Relaxed structures: amorphous SiO2/HfO2 with an oxide layer of 75% Dy and 25% In

Each slab has the added oxide between SiO2 below and HfO2 above. Learned potentials melted, quenched and relaxed it. DFT then relaxed only its middle, for up to 12 steps.

A slab (Dy6Hf24In2O108Si24), relaxed in r2SCAN:
164
Lattice="10.5 0 0 0 10.5 0 0 0 29" pbc="T T F"
O 10.183 8.895 5.236
O 0.717 1.18 5.459
O 9.416 6.224 5.507
O 10.373 3.712 5.585
O 7.665 4.291 5.857
Si 0.645 10.102 5.931
O 4.187 0.811 5.954
O 5.076 3.48 5.999
Si 9.2 7.764 6.002
O 2.51 2.918 6.136
O 7.568 8.087 6.056
O 2.205 9.547 6.087
Si 9.216 4.729 6.161
Si 0.905 2.618 6.262
O 4.89 8.663 6.409
Si 3.995 2.358 6.528
Si 6.223 4.49 6.605
O 5.842 6.102 6.566
Si 3.746 9.859 6.628
Si 6.169 7.696 6.865
O 10.27 10.38 7.264
O 9.73 7.758 7.537
O 9.373 4.705 7.791
O 0.59 2.769 7.882
O 4.166 2.169 8.148
O 6.368 3.982 8.133
O 3.679 10.112 8.248
Si 9.988 9.17 8.278
O 6.127 0.39 8.43
O 6.428 7.874 8.488
Si 10.389 3.931 8.804
Si 4.596 0.791 8.911
O 0.977 9.071 8.899
O 8.571 9.499 8.955
O 1.063 4.958 9.33
Si 7.484 0.149 9.402
O 8.253 1.572 9.374
Si 5.842 4.239 9.644
Si 6.673 7.226 9.935
O 4.299 3.933 10.032
O 6.045 5.771 9.963
O 9.564 3.576 10.122
Si 1.304 8.761 10.435
O 4.357 0.762 10.524
O 1.984 7.266 10.497
Si 8.311 2.664 10.563
O 8.166 7.092 10.573
O 6.829 3.412 10.669
Si 1.322 5.798 10.686
O 5.742 8.157 10.822
O 10.291 8.555 11.016
O 2.05 10.064 10.998
O 7.16 10.426 10.989
O 2.474 2.295 11.186
Si 3.417 3.617 11.367
Si 3.017 0.768 11.537
O 10.422 5.983 11.502
Si 9.44 7.288 11.546
O 2.327 4.891 11.645
O 8.534 2.224 12.065
Si 5.295 8.057 12.351
O 3.75 8.348 12.44
O 4.344 3.58 12.649
Si 7.155 10.385 12.618
O 5.593 6.533 12.916
O 3.102 0.609 13.142
O 9.058 7.595 13.092
O 6.302 9.091 13.13
O 8.695 10.181 13.217
O 6.404 1.103 13.374
Dy 6.4 3.272 13.392
O 0.636 9.359 13.409
Dy 9.789 1.947 13.821
Si 9.666 8.948 13.815
O 1.195 3.08 14.043
In 2.007 4.921 13.957
Dy 2.623 8.972 14.043
O 8.37 3.418 14.471
Si 5.141 6.271 14.452
O 1.395 6.766 14.513
O 3.856 5.319 14.819
O 4.66 7.721 15.012
O 6.227 5.275 15.128
Dy 2.524 1.692 15.339
O 0.523 0.82 15.425
O 5.159 2.696 15.35
O 8.069 0.778 15.534
O 9.633 8.775 15.468
Dy 5.913 0.654 15.666
O 3.717 10.182 15.709
O 2.789 3.619 16.444
In 8.35 3.751 16.441
Dy 0.446 6.947 16.432
Hf 9.548 0.164 16.534
Hf 4.816 4.313 16.485
Hf 4.277 8.474 16.857
O 9.706 5.159 17.077
O 2.298 8.005 17.223
O 5.954 9.549 17.227
O 9.408 2.143 17.323
O 6.597 4.069 17.478
O 5.239 6.759 17.538
O 2.301 1.453 17.861
O 6.017 1.511 17.869
O 2.059 5.576 18.105
O 9.548 7.421 18.184
Hf 2.326 3.587 18.367
O 9.42 10.376 18.54
O 4.357 3.74 18.644
O 4.053 9.025 18.959
Hf 9.553 5.296 19.078
Hf 5.932 10.38 19.082
Hf 6.264 2.978 19.186
O 0.358 3.65 19.177
Hf 2.381 7.222 19.235
Hf 2.427 0.141 19.32
Hf 9.523 1.992 19.307
Hf 6.027 7.168 19.334
O 8.237 3.655 19.353
O 7.241 8.847 19.499
O 1.152 8.982 19.456
Hf 9.561 8.686 19.583
O 7.672 6.166 19.835
O 4.267 0.902 19.916
O 7.486 1.208 19.888
O 4.178 6.481 19.95
O 0.75 1.073 19.981
O 0.569 6.409 19.977
O 2.432 2.436 21.531
O 5.931 2.433 21.531
O 9.437 2.438 21.532
O 2.43 7.686 21.529
O 5.934 7.682 21.527
O 9.442 7.688 21.53
O 2.428 5.158 21.727
O 5.93 5.156 21.724
O 9.432 5.159 21.724
O 2.433 10.409 21.73
O 5.931 10.406 21.724
O 9.434 10.409 21.729
Hf 0.683 1.024 22.017
Hf 4.181 1.022 22.016
Hf 7.681 1.02 22.016
Hf 0.68 6.275 22.013
Hf 4.179 6.27 22.009
Hf 7.68 6.271 22.012
Hf 2.428 3.685 23.116
Hf 5.928 3.684 23.116
Hf 9.431 3.687 23.116
Hf 2.432 8.934 23.116
Hf 5.931 8.932 23.114
Hf 9.434 8.937 23.118
O 0.681 2.394 23.489
O 4.179 2.389 23.489
O 7.677 2.389 23.487
O 0.677 4.836 23.543
O 4.18 4.83 23.537
O 7.679 4.832 23.538
O 0.681 7.642 23.49
O 4.183 7.637 23.483
O 7.682 7.639 23.483
O 0.683 10.084 23.546
O 4.183 10.079 23.541
O 7.68 10.081 23.542

A slab (Dy6Hf24In2O108Si24), relaxed in r2SCAN:
164
Lattice="10.5 0 0 0 10.5 0 0 0 29" pbc="T T F"
O 1.71 0.561 5.122
O 2.025 3.406 5.25
O 2.77 6.049 5.512
O 9.518 6.581 5.502
O 8.828 3.955 5.561
O 4.935 7.755 5.625
O 2.35 8.626 5.63
O 10.242 9.147 5.596
Si 1.447 2 5.843
O 10.325 1.927 5.966
Si 1.227 9.735 5.965
O 7.623 1.511 6.071
Si 3.375 7.465 6.08
Si 2.111 4.739 6.226
O 7.717 8.217 6.177
Si 8.882 2.516 6.338
Si 9.522 5.212 6.345
Si 9.323 7.994 6.284
Si 6.15 8.318 6.596
O 0.576 4.932 6.724
O 5.924 9.937 6.689
Si 6.875 0.625 7.237
O 2.175 1.933 7.3
O 3.033 4.495 7.521
O 1.116 10.161 7.555
O 8.635 5.38 7.712
O 3.365 7.484 7.706
O 9.944 7.774 7.79
O 8.842 2.826 7.936
O 5.944 7.46 7.976
O 8.086 10.448 8.082
O 5.98 1.523 8.229
Si 1.67 0.915 8.453
Si 8.258 4.146 8.687
Si 4.543 7.228 8.795
O 6.67 3.954 8.911
O 0.098 1.231 9.112
Si 3.422 4.417 9.075
Si 9.579 6.598 9.168
Si 9.023 0.71 9.287
O 4.014 2.949 9.362
O 4.396 5.708 9.358
Si 6.5 2.409 9.496
O 2.72 0.845 9.635
O 9.06 4.971 9.843
O 0.571 6.478 9.751
O 7.997 1.859 9.95
O 4.377 8.379 9.889
O 2.107 4.44 10.021
O 8.666 7.541 10.13
Si 3.898 1.696 10.483
O 9.087 10.133 10.464
O 5.649 2.255 10.852
Si 1.427 5.661 10.875
O 4.581 0.203 11.131
Si 8.924 8.725 11.199
Si 3.98 9.165 11.225
O 2.44 6.684 11.544
O 2.412 9.313 11.518
O 3.294 2.228 11.919
O 10.314 8.557 12.026
O 7.581 8.794 12.127
O 0.824 4.861 12.207
O 4.862 8.464 12.412
Si 1.147 9.399 12.533
Dy 1.221 2.581 12.562
O 0.838 0.437 12.86
Dy 5.398 1.696 12.959
Si 6.306 8.65 13.1
O 6.323 3.713 13.546
O 3.996 5.339 13.591
Dy 2.117 6.231 13.603
O 1.636 8.481 13.845
O 6.139 10.135 13.88
O 6.565 7.528 14.221
Si 4.934 4.294 14.264
O 4.263 2.789 14.486
O 9.067 3.243 14.547
O 1.471 3.184 14.578
O 6.97 1.557 15.223
O 9.377 8.191 15.231
Hf 7.374 3.554 15.386
In 10.451 4.409 15.404
Si 6.308 0.105 15.489
O 5.586 4.822 15.664
In 0.727 8.916 15.659
O 1.291 5.934 15.808
Hf 7.758 7.413 15.761
Dy 2.79 2.106 15.919
O 8.46 5.469 15.924
O 4.826 0.303 16.092
O 1.661 0.173 16.157
O 7.155 9.482 16.335
O 3.044 3.901 17.405
O 7.138 3.781 17.534
O 10.305 4.043 17.581
O 6.983 6.731 17.671
O 0.026 9.181 17.689
Dy 5.023 5.222 17.768
O 3.272 6.576 17.831
Dy 8.639 0.08 17.931
O 10.419 1.358 17.924
Hf 1.573 5.415 17.936
O 6.681 1.116 17.977
O 3.224 1.395 18.003
O 10.249 6.526 17.981
O 3.251 9.331 17.991
Hf 8.631 5.224 18.13
Hf 4.862 0.14 18.179
Hf 1.556 0.022 18.267
O 5.07 3.733 19.334
O 8.463 8.94 19.289
O 5.352 9.034 19.265
Hf 6.848 2.584 19.357
Hf 10.333 2.701 19.385
Hf 3.244 2.806 19.445
Hf 3.318 7.871 19.38
Hf 10.325 7.928 19.398
O 1.534 3.923 19.504
Hf 6.832 7.736 19.482
O 8.589 3.81 19.591
O 1.5 9.068 19.747
O 8.56 1.304 19.832
O 5.083 6.54 19.823
O 1.598 6.563 19.767
O 4.988 1.276 19.895
O 1.564 1.367 19.901
O 8.502 6.44 19.869
O 3.301 2.435 21.52
O 6.802 2.442 21.525
O 10.295 2.439 21.514
O 3.31 7.684 21.515
O 6.817 7.691 21.519
O 10.3 7.685 21.51
O 3.307 5.156 21.716
O 6.806 5.163 21.722
O 10.305 5.157 21.712
O 3.308 10.408 21.707
O 6.806 10.412 21.714
O 10.303 10.412 21.704
Hf 1.554 1.024 21.993
Hf 5.057 1.027 22.006
Hf 8.554 1.031 21.999
Hf 1.555 6.27 21.997
Hf 5.057 6.275 22.004
Hf 8.559 6.278 22.001
Hf 3.302 3.685 23.107
Hf 6.803 3.692 23.112
Hf 10.302 3.686 23.103
Hf 3.308 8.938 23.098
Hf 6.811 8.94 23.104
Hf 10.306 8.939 23.094
O 1.547 2.39 23.468
O 5.049 2.393 23.481
O 8.555 2.397 23.477
O 1.553 4.833 23.531
O 5.051 4.836 23.536
O 8.556 4.841 23.532
O 1.556 7.642 23.463
O 5.061 7.643 23.474
O 8.566 7.646 23.476
O 1.557 10.084 23.518
O 5.056 10.084 23.528
O 8.559 10.09 23.526

A slab (Dy6Hf24In2O108Si24), relaxed in r2SCAN:
164
Lattice="10.5 0 0 0 10.5 0 0 0 29" pbc="T T F"
O 8.546 9.016 5.036
O 9.991 1.163 5.233
O 8.214 6.169 5.266
O 1.482 3.083 5.661
O 9.409 3.753 5.679
Si 7.879 7.685 5.8
Si 9.007 10.452 5.788
O 6.736 4.058 5.862
O 2.165 5.665 5.945
O 7.59 0.715 6.004
Si 10.462 2.546 6.022
O 6.249 7.796 5.955
Si 8.198 4.75 6.109
O 3.49 7.952 6.248
O 4.088 3.887 6.282
Si 2.477 4.132 6.429
O 5.176 10.099 6.471
Si 4.969 8.501 6.693
Si 2.273 7.023 6.843
Si 5.566 3.624 6.91
O 0.841 7.789 6.892
Si 6.334 0.602 7.023
O 9.816 9.944 7.113
O 5.664 2.043 7.223
O 8.616 7.689 7.237
O 10.492 2.224 7.605
Si 10.016 8.405 7.614
O 8.33 4.993 7.725
O 2.137 4.033 8.014
O 5.89 4.426 8.309
O 4.992 8.235 8.282
O 6.987 0.029 8.388
O 2.608 6.528 8.368
Si 7.31 4.896 8.99
O 2.685 9.098 9.023
Si 10.496 1.716 9.137
Si 3.594 7.761 9.06
O 0.056 5.519 9.223
O 10.129 8.074 9.186
O 1.198 0.652 9.329
Si 1.239 4.387 9.377
O 9.059 1.159 9.631
O 7.945 6.285 9.674
Si 9.532 6.647 9.811
Si 7.704 0.218 9.855
O 0.463 3.059 9.932
Si 2.432 10.373 10.019
O 3.792 0.766 10.164
O 7.409 3.808 10.233
O 6.511 1.006 10.635
O 2.149 4.883 10.63
O 3.891 7.384 10.588
O 5.656 5.489 10.686
O 8.068 9.415 10.687
Si 5.01 1.264 11.131
O 4.987 2.901 11.225
Si 6.15 4.027 11.271
O 9.7 7.005 11.377
O 1.997 9.777 11.446
Si 4.806 6.515 11.611
In 0.783 8.245 11.693
Si 2.314 5.142 12.225
O 3.89 5.485 12.474
Dy 7.874 8.098 12.468
O 4.776 0.513 12.56
O 5.63 7.478 12.603
O 1.615 6.558 12.698
O 6.496 4.309 12.813
O 1.789 3.983 13.177
O 0.157 8.52 13.642
O 6.802 1.556 13.72
O 8.113 6.331 13.683
O 0.764 0.881 13.807
Si 7.263 5.075 14.049
Si 5.341 0.902 14.058
O 8.101 9.438 14.088
Dy 0.233 2.924 14.206
O 8.335 3.811 14.414
O 4.194 1.944 14.63
Hf 9.845 10.136 14.596
Hf 1.532 7.262 14.68
O 2.825 8.782 14.74
Si 7.677 2.339 14.846
Dy 4.719 7.73 14.785
O 3.197 6.131 15.03
O 5.296 10.084 15.043
Dy 2.542 0.475 15.132
O 9.061 1.542 15.106
O 6.052 5.453 15.136
Dy 3.99 4.101 15.487
O 1.634 2.601 15.777
O 6.586 2.654 15.938
O 0.546 6.271 16.055
O 0.558 9.715 16.116
O 4.899 7.742 16.994
Dy 6.185 9.691 17.269
O 5.063 4.168 17.415
In 6.292 6.058 17.365
O 2.549 0.702 17.479
O 2.586 4.396 17.51
O 7.561 7.793 17.474
O 7.714 0.847 17.628
O 5.115 1.099 17.582
O 7.645 4.432 17.701
Hf 1.412 2.584 17.779
O 2.09 7.851 17.801
Hf 6.478 2.6 17.942
Hf 1.166 5.921 17.883
Hf 1.165 9.714 18.041
O 0.079 4.021 18.191
O 0.125 1.162 18.375
O 10.019 6.37 18.918
O 9.972 9.304 18.947
Hf 3.776 7.799 19.035
O 4.939 6.148 19.126
O 4.857 9.495 19.051
Hf 8.862 0.648 19.183
Hf 3.916 0.846 19.151
Hf 3.914 4.375 19.165
Hf 8.894 4.556 19.187
Hf 8.582 7.828 19.16
O 2.496 2.576 19.524
O 5.08 2.672 19.524
O 7.985 2.599 19.572
O 2.431 6.009 19.623
O 7.631 6.094 19.734
O 7.577 9.591 19.68
O 2.415 9.695 19.668
O 3.617 0.842 21.296
O 8.869 0.844 21.305
O 3.616 4.346 21.298
O 8.866 4.347 21.305
O 3.618 7.845 21.297
O 8.869 7.843 21.304
O 1.09 0.849 21.496
O 6.342 0.851 21.496
O 1.088 4.349 21.493
O 6.341 4.35 21.496
O 1.091 7.848 21.495
O 6.342 7.85 21.498
Hf 2.204 2.6 21.781
Hf 7.456 2.6 21.788
Hf 2.205 6.099 21.781
Hf 7.456 6.1 21.79
Hf 2.206 9.599 21.781
Hf 7.457 9.6 21.789
Hf 4.869 0.848 22.881
Hf 10.121 0.848 22.888
Hf 4.869 4.349 22.882
Hf 10.121 4.348 22.887
Hf 4.869 7.849 22.883
Hf 10.121 7.848 22.887
O 0.767 2.6 23.309
O 3.574 2.597 23.252
O 6.015 2.599 23.309
O 8.825 2.6 23.261
O 0.769 6.098 23.308
O 3.576 6.1 23.253
O 6.016 6.098 23.31
O 8.826 6.1 23.263
O 0.768 9.6 23.308
O 3.576 9.597 23.254
O 6.016 9.601 23.309
O 8.827 9.596 23.262

A slab (Dy6Hf24In2O108Si24), relaxed in r2SCAN:
164
Lattice="10.5 0 0 0 10.5 0 0 0 29" pbc="T T F"
O 1.194 2.421 5.109
O 9.444 0.815 5.469
O 3.773 2.955 5.535
O 1.853 4.984 5.492
O 1.628 7.661 5.587
O 5.391 8.342 5.743
Si 2.246 3.444 5.827
O 3.962 6.274 5.813
O 7.312 9.922 5.768
O 5.031 0.62 5.883
Si 0.433 1.247 5.931
O 1.341 10.381 5.888
O 9.752 8.802 6.058
Si 2.404 6.354 6.182
O 6.418 5.698 6.314
Si 0.856 8.887 6.326
Si 8.786 10.09 6.321
Si 4.861 2.137 6.442
Si 5.823 9.786 6.357
O 6.269 3.005 6.454
Si 5.295 6.881 6.457
Si 6.443 4.4 7.306
O 0.125 1.775 7.435
O 2.088 3.343 7.426
O 2.34 6.485 7.811
O 1.108 8.76 7.923
O 8.699 10.322 7.936
O 4.353 1.982 7.993
O 5.719 9.681 7.986
O 5.27 7.155 8.059
O 5.158 4.375 8.302
O 7.704 4.504 8.337
Si 0.986 2.712 8.415
Si 1.553 7.498 8.825
Si 5.941 8.342 8.914
O 0.121 3.906 9.062
O 7.521 8.296 9.193
O 0.316 6.592 9.348
Si 3.672 1.761 9.438
O 2.022 1.877 9.422
Si 8.353 9.699 9.389
Si 7.893 4.179 9.933
Si 4.957 4.486 9.879
Si 0.039 5.181 10.083
O 2.245 8.173 10.1
O 8.357 2.671 10.25
O 7.52 0.267 10.31
O 4.187 0.476 10.261
O 4.306 2.991 10.319
O 5.084 8.53 10.262
O 9.653 9.296 10.261
O 8.987 5.197 10.543
O 6.435 4.448 10.593
O 4.084 5.401 10.814
Si 4.673 9.762 11.25
Si 8.065 1.476 11.322
O 1.102 4.981 11.275
Si 2.051 8.483 11.66
Si 9.697 9.714 11.846
O 9.498 0.848 11.889
O 3.251 9.481 12.087
O 0.805 9.444 12.178
Dy 4.263 3.888 12.438
O 5.735 9.848 12.409
O 7.179 1.994 12.543
O 2.08 7.157 12.517
Si 1.399 5.683 12.731
O 8.694 8.96 12.804
O 2.748 2.389 13.292
O 2.589 4.865 13.484
O 0.048 5.85 13.509
Dy 1.884 0.492 13.713
O 5.875 4.649 13.748
Dy 6.857 8.807 13.911
Dy 7.152 2.79 14.588
O 10.423 0.006 14.849
O 4.816 2.281 14.927
O 9.194 3.527 14.89
O 3.462 10.371 15.002
Hf 2.828 3.41 15.094
O 5.755 7.079 15.099
Si 5.605 5.443 15.155
O 6.183 10.454 15.219
Dy 9.814 5.595 15.442
Si 4.777 0.716 15.45
O 8.438 7.712 15.51
O 4.084 5.053 15.625
O 1.761 1.724 15.722
In 10.02 1.889 15.848
O 0.868 7.567 15.848
O 1.373 4.489 15.939
O 6.758 4.728 16.122
Hf 10.016 8.959 16.059
O 7.991 1.481 16.319
Dy 2.898 6.982 16.478
O 4.582 0.905 17.077
In 6.91 7.72 17.124
Hf 2.47 0.302 17.293
O 3.254 8.992 17.375
O 10.278 5.585 17.635
O 8.636 9.211 17.629
O 0.576 9.987 17.585
Hf 6.834 0.66 17.746
O 10.468 2.621 17.742
O 5.226 6.27 17.776
O 5.957 9.34 17.902
O 2.957 2.979 17.976
Hf 1.333 4.21 17.969
O 6.116 2.631 18.073
Hf 6.558 4.64 18.209
O 2.568 5.773 18.229
O 7.753 6.369 18.428
O 8.302 0.82 19.141
O 3.071 0.583 19.152
Hf 4.413 2.297 19.21
Hf 9.798 9.696 19.236
O 8.206 4.072 19.301
Hf 4.355 9.357 19.31
Hf 9.45 2.444 19.448
Hf 9.439 5.931 19.356
Hf 4.096 6.327 19.497
O 5.158 4.323 19.743
O 10.281 7.775 19.735
O 3.029 7.93 19.729
O 5.565 0.684 19.78
O 0.324 4.242 19.839
O 0.245 0.849 19.921
O 5.556 7.739 19.941
O 4.315 2.515 21.504
O 9.565 2.517 21.502
O 4.314 6.018 21.503
O 9.564 6.019 21.501
O 4.314 9.516 21.501
O 9.564 9.519 21.5
O 1.593 2.51 21.698
O 6.843 2.511 21.699
O 1.593 6.008 21.698
O 6.843 6.009 21.7
O 1.593 9.51 21.698
O 6.843 9.51 21.697
Hf 0.479 0.76 21.987
Hf 5.73 0.759 21.986
Hf 0.48 4.26 21.986
Hf 5.73 4.261 21.987
Hf 0.48 7.76 21.984
Hf 5.73 7.76 21.986
Hf 3.066 2.509 23.088
Hf 8.317 2.51 23.088
Hf 3.065 6.009 23.087
Hf 8.316 6.01 23.086
Hf 3.066 9.508 23.086
Hf 8.316 9.51 23.087
O 1.921 0.759 23.512
O 4.361 0.761 23.458
O 7.171 0.76 23.511
O 9.611 0.765 23.46
O 1.92 4.258 23.513
O 4.361 4.264 23.459
O 7.171 4.26 23.515
O 9.611 4.265 23.456
O 1.92 7.758 23.51
O 4.361 7.764 23.459
O 7.171 7.76 23.512
O 9.612 7.765 23.457

A slab (Dy6Hf24In2O108Si24), relaxed in r2SCAN:
164
Lattice="10.5 0 0 0 10.5 0 0 0 29" pbc="T T F"
O 4.05 3.231 5.178
O 6.595 4.036 5.25
O 1.349 4.02 5.43
O 7.47 6.649 5.441
O 6.12 1.372 5.587
O 5.039 7.69 5.596
O 3.249 5.728 5.66
Si 5.555 2.891 5.762
O 9.084 4.483 5.849
O 6.96 9.418 5.797
Si 2.902 4.169 5.91
Si 7.578 5.099 6.014
Si 6.583 7.89 6.077
O 8.576 0.774 6.269
Si 0.034 3.964 6.414
Si 3.808 7.034 6.424
Si 7.029 0.372 6.523
O 2.605 8.134 6.534
O 0.008 2.388 6.802
O 0.534 10.145 6.766
Si 9.966 0.881 7.079
O 5.448 2.96 7.369
Si 1.488 8.949 7.42
O 2.979 3.756 7.501
O 6.995 5.216 7.55
O 0.316 5.029 7.606
O 6.71 7.757 7.701
O 4.504 6.445 7.798
O 0.514 7.755 7.976
O 6.599 0.377 8.148
Si 4.164 3.02 8.325
Si 6.077 6.374 8.268
O 2.411 9.719 8.506
O 9.461 0.794 8.608
Si 0.559 6.25 8.617
O 3.743 1.508 8.734
O 2.037 6.106 9.274
Si 2.668 0.521 9.431
Si 6.439 10.098 9.551
O 1.304 1.331 9.675
O 4.557 3.851 9.658
O 9.98 6.285 9.846
O 5.435 8.846 9.776
O 6.119 6.337 9.874
Si 10.223 1.157 10.012
O 7.893 9.549 9.969
O 5.817 0.686 10.564
O 9.665 2.387 10.816
Si 2.434 6.583 10.762
Si 5.423 7.538 10.754
O 3.207 0.047 10.931
O 3.824 7.313 10.899
O 10.146 10.3 10.993
Si 5.167 3.514 11.134
O 6.702 3.217 11.229
Si 10.229 6.96 11.303
O 1.248 7.649 11.259
Si 8.694 9.566 11.356
Si 4.573 0.741 11.597
O 4.218 2.31 11.72
O 2.355 5.304 11.735
O 9.184 8.079 11.75
O 4.84 4.74 12.19
O 6.105 7.635 12.193
Dy 8.393 2.956 12.417
O 10.26 5.86 12.443
O 7.83 10.227 12.5
Dy 1.284 9.7 12.909
O 4.96 0.097 13.003
Si 3.376 4.997 12.952
O 7.901 5.106 13.211
O 10.299 0.67 13.625
In 6.039 6.185 13.637
Si 9.422 5.345 13.72
O 2.868 3.775 13.854
O 10.036 3.845 14.002
O 3.793 6.174 13.961
Hf 6.621 0.03 14.127
O 7.921 1.734 14.202
O 2.486 0.305 14.346
O 0.791 8.268 14.258
Dy 1.374 2.198 14.376
Si 9.22 0.908 14.857
O 9.589 6.162 15.097
O 5.923 9.017 15.315
O 8.383 10.069 15.343
O 5.937 5.363 15.462
O 5.829 1.047 15.798
O 10.073 1.791 15.879
Dy 3.546 4.743 15.902
Dy 3.855 10.022 15.939
Hf 0.445 7.519 15.979
O 1.77 3.074 16.255
Dy 10.133 4.179 16.382
O 1.551 5.899 16.453
O 2.28 8.558 16.763
Hf 7.032 9.489 17.018
O 4.788 3.438 17.124
O 8.053 3.611 17.185
Hf 6.45 2.362 17.269
O 4.217 6.458 17.347
In 6.295 6.066 17.352
O 10.128 8.76 17.388
O 2.889 0.635 17.664
O 7.529 7.703 17.712
O 7.801 0.699 17.787
O 9.627 5.801 17.872
O 5.28 9.858 17.947
Hf 1.718 2.458 18.164
O 2.676 4.313 18.208
Hf 2.52 6.367 18.334
Hf 1.488 9.474 18.342
O 10.482 3.355 18.481
O 0.507 0.715 18.73
O 6.356 4.655 18.894
O 5.592 2.011 19.076
Hf 8.654 4.25 19.094
Hf 9.378 7.479 19.077
O 1.004 7.572 19.091
Hf 4.268 0.49 19.314
Hf 9.123 0.692 19.325
Hf 4.465 3.991 19.314
O 8.578 9.328 19.746
O 3.105 2.285 19.752
O 2.91 9.497 19.772
O 8.279 2.395 19.864
O 3.479 5.765 19.921
O 8.308 6.013 19.93
O 4.366 0.599 21.492
O 9.615 0.599 21.485
O 4.364 4.095 21.493
O 9.613 4.096 21.487
O 4.361 7.593 21.486
O 9.611 7.594 21.481
O 1.836 0.598 21.686
O 7.083 0.594 21.683
O 1.834 4.096 21.686
O 7.083 4.093 21.685
O 1.83 7.596 21.675
O 7.081 7.595 21.675
Hf 2.95 2.347 21.977
Hf 8.199 2.345 21.97
Hf 2.947 5.847 21.97
Hf 8.197 5.845 21.964
Hf 2.947 9.345 21.968
Hf 8.197 9.344 21.962
Hf 0.361 0.594 23.073
Hf 5.612 0.592 23.077
Hf 0.358 4.096 23.075
Hf 5.611 4.094 23.078
Hf 0.358 7.595 23.067
Hf 5.611 7.593 23.07
O 9.562 2.347 23.447
O 4.312 5.848 23.448
O 9.56 5.85 23.443
O 4.313 9.343 23.442
O 9.562 9.346 23.438
O 1.504 2.346 23.5
O 4.313 2.348 23.456
O 6.756 2.342 23.496
O 1.503 5.848 23.494
O 6.755 5.846 23.492
O 1.505 9.342 23.492
O 6.757 9.341 23.492

A slab (Dy6Hf24In2O108Si24), relaxed in r2SCAN:
164
Lattice="10.5 0 0 0 10.5 0 0 0 29" pbc="T T F"
O 5.556 5.339 5.216
O 2.915 6.08 5.242
O 4.749 7.971 5.336
O 3.831 10.454 5.255
O 6.627 9.704 5.359
O 1.243 9.675 5.49
Si 4.431 6.442 5.721
O 7.293 3.114 5.768
O 9.223 9.119 5.758
Si 5.069 9.499 5.795
O 1.045 4.351 5.876
O 0.517 7.113 5.875
Si 2.395 0.167 6.053
O 1.891 1.73 6.108
Si 1.555 5.878 6.132
O 9.864 2.401 6.179
Si 6.113 4.17 6.214
Si 0.204 8.68 6.266
Si 7.862 9.688 6.436
Si 0.844 2.901 6.613
Si 8.362 2.306 6.745
O 4.822 3.277 6.686
O 8.015 0.734 6.924
O 4.457 6.346 7.335
O 5.171 9.845 7.394
O 2.683 10.059 7.54
O 6.718 4.893 7.553
O 1.917 5.953 7.713
O 7.599 8.615 7.651
O 0.293 8.938 7.873
O 8.348 3.036 8.216
O 0.941 3.118 8.226
Si 4.509 2.993 8.266
Si 3.371 5.82 8.398
Si 4.021 10.445 8.376
O 3.85 1.557 8.465
Si 7.117 3.914 8.796
O 3.652 4.265 8.815
O 5.922 2.859 9.044
Si 7.683 8.789 9.251
Si 0.229 8.52 9.443
O 7.096 7.331 9.638
Si 0.517 3.426 9.745
O 3.489 6.59 9.812
O 0.426 6.944 9.777
O 9.191 8.846 9.838
O 3.941 9.837 9.846
O 6.806 10.019 9.845
O 9.76 4.526 9.96
O 7.056 4.73 10.22
O 1.37 9.3 10.278
O 0.326 2.01 10.456
O 1.536 4.517 10.476
Si 0.319 5.61 10.658
Si 6.878 6.264 10.762
Si 2.823 9.537 10.992
O 8.671 0.608 11.078
Si 7.104 0.276 11.294
Si 3.83 6.717 11.407
O 5.503 6.609 11.534
Si 9.901 1.447 11.694
O 3.386 8.231 11.768
O 6.425 1.641 11.88
O 7.943 6.301 11.969
O 2.766 0.237 12.062
O 0.027 5.992 12.2
O 6.671 9.708 12.438
O 9.315 2.699 12.477
O 0.233 0.433 12.595
Dy 7.452 3.523 12.569
O 3.326 5.755 12.555
Si 9.205 6.194 13.113
Si 1.691 0.401 13.324
Dy 6.87 7.841 13.585
O 8.758 4.89 13.919
O 8.984 7.562 13.881
O 1.918 1.775 14.119
Dy 6.045 0.769 14.176
O 1.746 9.587 14.224
O 6.851 2.789 14.501
O 6.137 5.917 14.545
Dy 3.973 5.763 14.639
O 6.873 9.419 15.068
O 4.505 0.658 15.589
In 7.565 4.446 15.652
Dy 1.315 2.593 15.935
O 3.379 4.191 15.972
O 3.397 7.369 15.964
Dy 1.103 8.983 16.094
O 0.193 0.53 16.406
O 9.621 3.862 16.409
O 9.605 7.772 16.669
In 7.732 8.656 16.703
O 6.393 4.512 17.399
O 6.337 7.239 17.418
Hf 4.156 0.573 17.463
O 2.919 2.206 17.529
O 2.771 9.476 17.524
Hf 4.364 3.881 17.67
Hf 4.261 7.77 17.675
O 5.452 2.11 18.041
O 0.586 2.385 18.115
O 0.804 5.735 18.131
O 5.37 9.52 18.062
O 8.062 10.217 18.147
Hf 9.892 0.642 18.214
Hf 9.898 4.042 18.349
O 4.255 5.826 18.355
O 0.27 9.232 18.365
Hf 9.872 7.258 18.598
O 8.64 2.392 18.841
O 8.605 5.496 18.776
Hf 6.648 5.994 19.064
O 3.165 3.936 19.433
O 3.011 7.685 19.351
O 8.153 7.835 19.377
Hf 6.787 2.402 19.506
O 3.11 0.556 19.581
Hf 2.016 2.268 19.558
Hf 2.214 5.777 19.605
Hf 6.753 9.286 19.566
Hf 1.924 9.39 19.552
O 0.525 0.639 20.005
O 6.003 4.176 19.986
O 5.692 7.598 20.034
O 6.119 0.629 20.128
O 0.673 4.081 20.077
O 0.677 7.491 20.122
O 1.83 2.352 21.69
O 7.08 2.352 21.688
O 1.831 5.852 21.692
O 7.081 5.854 21.69
O 1.834 9.347 21.695
O 7.082 9.35 21.691
O 4.554 2.36 21.884
O 9.803 2.351 21.882
O 4.552 5.863 21.886
O 9.804 5.855 21.886
O 4.554 9.357 21.886
O 9.805 9.351 21.885
Hf 0.419 0.603 22.173
Hf 5.669 0.608 22.172
Hf 0.419 4.103 22.173
Hf 5.668 4.111 22.172
Hf 0.423 7.603 22.177
Hf 5.671 7.609 22.174
Hf 3.083 2.358 23.274
Hf 8.331 2.351 23.273
Hf 3.083 5.859 23.278
Hf 8.334 5.853 23.275
Hf 3.086 9.356 23.279
Hf 8.335 9.351 23.275
O 1.788 0.608 23.648
O 7.036 0.606 23.647
O 1.787 4.109 23.648
O 7.037 4.107 23.646
O 7.042 7.604 23.648
O 4.229 0.61 23.697
O 9.479 0.602 23.697
O 4.23 4.11 23.698
O 9.479 4.1 23.696
O 1.792 7.603 23.653
O 4.235 7.611 23.705
O 9.483 7.604 23.703
